Relaxed crystal structures

CsCrO2 (Pna21), relaxed in r2SCAN+U:
{"group": "Pna2_1", "cell": {"a": 5.663, "b": 8.919, "c": 5.896}, "sites": [["Cs", "4a", 0.4753, 0.122, 0.49], ["Cr", "4a", 0.0338, 0.1268, -0.0058], ["O", "4a", -0.0043, 0.02, 0.2691], ["O", "4a", 0.3429, 0.2039, 0.9652]]}

Cr3(PO4)2 (C2), relaxed in r2SCAN+U:
{"group": "C2", "cell": {"a": 5.645, "b": 9.361, "c": 6.241, "beta": 116.18}, "sites": [["P", "2a", 0, 0, 0], ["P", "2b", 0, 0.7585, 0.5], ["Cr", "2a", 0, 0.365, 0], ["Cr", "2a", 0, 0.6648, 0], ["Cr", "2b", 0, 0.1006, 0.5], ["O", "4c", 0.9184, 0.1068, 0.1497], ["O", "4c", 0.7631, 0.9039, 0.8597], ["O", "4c", 0.1003, 0.6596, 0.3564], ["O", "4c", 0.2177, 0.8551, 0.6704]]}

Cr3WO5N (P1), relaxed in r2SCAN+U:
{"group": "P1", "cell": {"a": 5.445, "b": 5.502, "c": 5.564, "alpha": 54.12, "beta": 54.41, "gamma": 54.8}, "sites": [["W", "1a", 0.3475, 0.3475, 0.3475], ["Cr", "1a", 0.1583, 0.1682, 0.1189], ["Cr", "1a", 0.6461, 0.6767, 0.6231], ["Cr", "1a", 0.8393, 0.8644, 0.8242], ["O", "1a", 0.5568, 0.9494, 0.2251], ["O", "1a", 0.2463, 0.5723, 0.9176], ["O", "1a", 0.9334, 0.2706, 0.5314], ["N", "1a", 0.435, 0.0718, 0.7316], ["O", "1a", 0.7512, 0.4616, 0.0227], ["O", "1a", 0.0475, 0.7752, 0.4265]]}

Ca2CrWO6 (P-1), relaxed in r2SCAN+U:
{"group": "P-1", "cell": {"a": 5.406, "b": 5.42, "c": 5.432, "alpha": 119.19, "beta": 119.31, "gamma": 90.79}, "sites": [["Ca", "2i", 0.2609, 0.7632, 0.5058], ["Cr", "1a", 0, 0, 0], ["W", "1e", 0.5, 0.5, 0], ["O", "2i", 0.158, 0.6608, 0.9164], ["O", "2i", 0.2969, 0.2021, 0.4967], ["O", "2i", 0.3068, 0.2035, 0.0013]]}

Ca2CrOsO6 (R-3), relaxed in r2SCAN+U:
{"group": "R-3", "cell": {"a": 5.456, "c": 13.047}, "sites": [["Ca", "6c", 0, 0, 0.2495], ["Cr", "3a", 0, 0, 0], ["Os", "3b", 0, 0, 0.5], ["O", "18f", 0.0009, 0.4242, 0.2499]]}

Pb2CrWO6 (I4mm), relaxed in r2SCAN+U:
{"group": "I4mm", "cell": {"a": 5.683, "c": 7.791}, "sites": [["Pb", "4b", 0, 0.5, 0.305], ["Cr", "2a", 0, 0, 0.0225], ["W", "2a", 0, 0, 0.5225], ["O", "8c", 0.2486, 0.2486, 0.0076], ["O", "2a", 0, 0, 0.2737], ["O", "2a", 0, 0, 0.7621]]}
